Relaxed structures: Fd-3m ZnGa2O4(111) on Pnma SrCO3(001)

2 cells of ZnGa2O4(111) on 2 of SrCO3(001), with [1-10] along [100]; the film is strained by +0.5% and +0.2% in the plane and −0.1% along its normal. The learned potential PET-MAD placed the film on the substrate, for up to three pairs of terminations. DFT then relaxed up to 6 Å on each side of the interface, with the rest of the substrate held and the rest of the film rigid, and the same atoms of each slab alone.

The interface (20 C, 32 Ga, 124 O, 20 Sr and 16 Zn atoms), relaxed in r2SCAN+rVV10:
212
Lattice="0 5.9142 0 -10.2148 0 0 0 0 53.76" pbc="T T F"
O -6.387 0.753 7.126
O -1.279 0.753 7.126
Sr -8.938 1.605 7.366
Sr -3.83 1.605 7.366
O -7.508 3.472 7.975
O -5.261 3.467 7.978
O -2.401 3.472 7.975
O -0.154 3.467 7.978
C -6.385 0.563 8.383
C -1.278 0.563 8.383
C -6.385 3.491 8.595
C -1.278 3.491 8.595
O -5.275 0.505 9.049
O -0.167 0.505 9.049
O -7.493 0.512 9.052
O -2.386 0.512 9.052
O -6.386 3.569 9.891
O -1.278 3.569 9.891
Sr -8.938 4.474 9.933
Sr -3.831 4.474 9.933
Sr -6.383 1.447 11.322
Sr -1.276 1.447 11.322
O -8.938 2.358 11.36
O -3.831 2.358 11.36
O -10.056 5.388 12.141
O -7.82 5.388 12.141
O -4.949 5.388 12.141
O -2.712 5.388 12.141
C -8.938 2.432 12.643
C -3.831 2.432 12.643
C -8.938 5.389 12.791
C -3.831 5.389 12.791
O -10.056 2.431 13.293
O -7.82 2.431 13.293
O -4.949 2.431 13.293
O -2.712 2.431 13.293
Sr -6.384 4.395 14.115
Sr -1.277 4.395 14.115
O -8.938 5.327 14.08
O -3.831 5.327 14.08
Sr -8.938 1.519 15.522
Sr -3.831 1.519 15.522
O -6.384 0.587 15.557
O -1.277 0.587 15.557
O -7.503 3.483 16.344
O -5.266 3.483 16.344
O -2.395 3.483 16.344
O -0.158 3.483 16.344
C -6.384 0.525 16.846
C -1.277 0.525 16.846
C -6.384 3.482 16.994
C -1.277 3.482 16.994
O -7.503 0.526 17.496
O -5.266 0.526 17.496
O -2.395 0.526 17.496
O -0.158 0.526 17.496
O -6.384 3.544 18.284
O -1.277 3.544 18.284
Sr -8.938 4.476 18.319
Sr -3.831 4.476 18.319
Sr -6.384 1.438 19.725
Sr -1.277 1.438 19.725
O -8.938 2.37 19.76
O -3.831 2.37 19.76
O -10.056 5.388 20.548
O -7.82 5.388 20.548
O -4.949 5.388 20.548
O -2.712 5.388 20.548
C -8.938 2.432 21.049
C -3.831 2.432 21.049
C -8.938 5.389 21.198
C -3.831 5.389 21.198
O -10.056 2.431 21.7
O -7.82 2.431 21.7
O -4.949 2.431 21.7
O -2.712 2.431 21.7
Sr -6.375 4.463 22.449
Sr -1.294 4.379 22.506
O -8.919 5.342 22.482
O -3.851 5.323 22.479
O -1.345 0.636 23.798
Sr -3.884 1.435 23.982
Sr -8.917 1.468 24.011
O -5.897 3.124 24.398
O -6.389 0.205 24.458
O -0.097 3.465 24.568
O -2.325 3.271 24.694
C -1.364 0.391 25.075
C -1.165 3.237 25.252
C -6.275 2.954 25.581
C -6.479 0.065 25.737
O -2.472 0.158 25.663
O -0.24 0.422 25.7
O -7.526 3.168 25.949
O -7.563 0.508 26.327
O -5.547 5.436 26.418
O -5.51 2.476 26.493
O -1.075 3.066 26.518
Sr -9.37 4.661 26.957
Sr -3.283 4.069 27.104
Ga -7.208 2.249 27.733
Zn -5.708 5.365 28.517
Zn -0.608 2.326 28.628
O -8.873 2.457 28.678
O -6.623 3.708 28.885
O -1.462 0.762 29.015
O -6.59 1.057 29.01
O -1.455 3.971 29.011
O -3.95 2.46 29.079
O -3.908 5.325 29.063
O -9.025 5.387 29.138
Ga -3.106 0.919 29.977
Ga -5.591 2.426 30.13
Ga -8.21 3.894 30.118
Ga -0.603 5.353 30.072
Ga -8.213 0.894 30.17
Ga -3.08 3.895 30.164
O -7.39 2.409 31.091
O -4.74 1.067 31.246
O -9.822 3.993 31.238
O -2.261 5.362 31.158
O -9.819 0.796 31.262
O -2.421 2.388 31.272
O -4.752 3.736 31.296
O -7.487 5.343 31.265
Zn -0.579 2.393 31.908
Zn -5.617 5.372 31.918
Ga -3.943 2.367 32.503
Ga -9.078 5.335 32.508
Zn -7.361 2.385 33.109
Zn -2.264 5.34 33.106
O -8.298 0.767 33.758
O -3.187 1.038 33.76
O -5.502 2.383 33.759
O -3.191 3.724 33.758
O -8.294 3.996 33.76
O -0.395 5.341 33.759
O -0.555 2.383 33.865
O -5.663 5.34 33.865
Ga -9.918 0.904 34.903
Ga -4.813 0.903 34.903
Ga -2.258 2.381 34.902
Ga -9.92 3.86 34.903
Ga -4.81 3.861 34.903
Ga -7.365 5.339 34.902
O -3.96 2.381 35.94
O -9.068 5.338 35.94
O -6.436 0.769 36.046
O -1.324 1.04 36.047
O -9.228 2.381 36.047
O -1.328 3.726 36.046
O -6.432 3.997 36.047
O -4.12 5.338 36.047
Zn -7.364 2.383 36.694
Zn -2.257 5.34 36.694
Ga -0.556 2.382 37.301
Ga -5.664 5.339 37.301
Zn -3.961 2.381 37.908
Zn -9.068 5.339 37.908
O -4.893 0.767 38.555
O -9.997 1.038 38.557
O -2.098 2.383 38.556
O -10.001 3.724 38.555
O -4.889 3.996 38.557
O -7.205 5.341 38.556
O -7.365 2.383 38.663
O -2.258 5.34 38.663
Ga -6.513 0.904 39.701
Ga -1.408 0.903 39.7
Ga -9.068 2.381 39.7
Ga -6.515 3.86 39.7
Ga -1.405 3.861 39.701
Ga -3.96 5.339 39.7
O -0.555 2.381 40.737
O -5.663 5.338 40.737
O -3.031 0.769 40.843
O -8.134 1.04 40.845
O -5.823 2.381 40.845
O -8.138 3.726 40.843
O -3.027 3.997 40.845
O -0.716 5.338 40.845
Zn -9.077 5.34 41.504
Zn -3.951 2.383 41.566
Ga -7.322 2.384 42.092
Ga -2.301 5.341 42.117
Zn -0.61 2.384 42.664
Zn -5.609 5.341 42.698
O -1.454 0.776 43.317
O -6.61 1.016 43.319
O -8.961 2.384 43.347
O -6.61 3.751 43.318
O -1.453 3.99 43.319
O -3.787 5.339 43.361
O -3.977 2.384 43.498
O -9.072 5.342 43.608
Ga -8.154 0.969 44.448
Ga -8.152 3.801 44.449
Ga -0.665 5.341 44.415
Ga -3.15 0.911 44.635
Ga -3.149 3.856 44.635
Ga -5.624 2.382 44.655
O -7.402 2.384 45.475
O -2.203 5.342 45.49
O -4.774 1.016 45.62
O -2.384 2.383 45.575
O -4.771 3.745 45.62
O -9.813 0.819 45.806
O -9.813 3.95 45.806
O -7.474 5.339 45.773
Zn -0.641 2.385 45.905
Zn -5.547 5.338 45.932
Ga -9.05 5.341 46.627

The strained slab of Fd-3m ZnGa2O4(111) alone (32 Ga, 64 O and 16 Zn atoms), relaxed in r2SCAN+rVV10:
112
Lattice="0 5.9142 0 -10.2148 0 0 0 0 32" pbc="T T F"
Ga -7.404 2.365 6.689
Zn -0.699 2.363 7.391
Zn -5.593 5.322 7.38
O -6.64 0.965 7.477
O -8.986 2.364 7.524
O -6.64 3.764 7.479
O -1.476 0.771 7.69
O -1.475 3.955 7.691
O -3.855 5.321 7.737
O -4.042 2.363 7.808
O -9.06 5.321 7.823
Ga -3.098 0.879 8.682
Ga -3.098 3.848 8.682
Ga -0.624 5.321 8.659
Ga -8.306 0.819 8.857
Ga -5.573 2.364 8.896
Ga -8.306 3.909 8.858
O -7.381 2.364 9.687
O -2.268 5.321 9.813
O -2.456 2.364 9.944
O -7.494 5.321 9.95
O -9.85 0.772 9.981
O -4.783 1.012 9.984
O -4.783 3.715 9.983
O -9.849 3.956 9.982
Zn -0.633 2.364 10.611
Zn -5.633 5.321 10.642
Ga -3.942 2.364 11.196
Ga -9.134 5.322 11.217
Zn -7.38 2.364 11.812
Zn -2.29 5.322 11.75
O -8.322 0.75 12.456
O -3.21 1.022 12.458
O -5.526 2.367 12.457
O -3.214 3.707 12.456
O -8.318 3.979 12.458
O -0.418 5.324 12.457
O -0.579 2.366 12.564
O -5.686 5.323 12.564
Ga -9.941 0.888 13.602
Ga -4.836 0.887 13.601
Ga -2.281 2.365 13.601
Ga -9.944 3.844 13.601
Ga -4.834 3.845 13.602
Ga -7.388 5.322 13.601
O -3.983 2.365 14.638
O -9.091 5.322 14.638
O -6.459 0.752 14.745
O -1.348 1.023 14.746
O -9.251 2.365 14.746
O -1.352 3.709 14.745
O -6.455 3.98 14.746
O -4.144 5.322 14.746
Zn -7.388 2.366 15.393
Zn -2.28 5.324 15.393
Ga -0.58 2.366 16
Ga -5.687 5.323 16
Zn -3.984 2.365 16.606
Zn -9.092 5.322 16.606
O -4.917 0.75 17.254
O -10.02 1.022 17.256
O -2.121 2.367 17.255
O -10.024 3.707 17.254
O -4.913 3.979 17.256
O -7.228 5.324 17.255
O -7.388 2.366 17.361
O -2.281 5.323 17.361
Ga -6.536 0.888 18.399
Ga -1.431 0.887 18.398
Ga -9.091 2.365 18.398
Ga -6.539 3.844 18.398
Ga -1.429 3.845 18.399
Ga -3.984 5.322 18.398
O -0.579 2.365 19.436
O -5.686 5.322 19.436
O -3.054 0.752 19.542
O -8.158 1.023 19.543
O -5.846 2.365 19.543
O -8.162 3.709 19.542
O -3.05 3.98 19.543
O -0.739 5.322 19.543
Zn -9.1 5.324 20.203
Zn -3.975 2.367 20.265
Ga -7.346 2.368 20.79
Ga -2.324 5.324 20.816
Zn -0.633 2.367 21.363
Zn -5.632 5.325 21.397
O -1.477 0.76 22.015
O -6.633 1 22.017
O -8.984 2.368 22.045
O -6.634 3.735 22.016
O -1.476 3.974 22.018
O -3.811 5.323 22.059
O -4 2.367 22.196
O -9.096 5.325 22.306
Ga -8.177 0.953 23.146
Ga -8.176 3.784 23.147
Ga -0.688 5.325 23.113
Ga -3.174 0.895 23.333
Ga -3.172 3.84 23.333
Ga -5.647 2.366 23.353
O -7.425 2.368 24.173
O -2.226 5.326 24.188
O -4.797 1 24.318
O -2.408 2.366 24.273
O -4.794 3.729 24.318
O -9.836 0.803 24.504
O -9.836 3.934 24.505
O -7.497 5.323 24.471
Zn -0.664 2.369 24.603
Zn -5.57 5.322 24.631
Ga -9.073 5.325 25.326
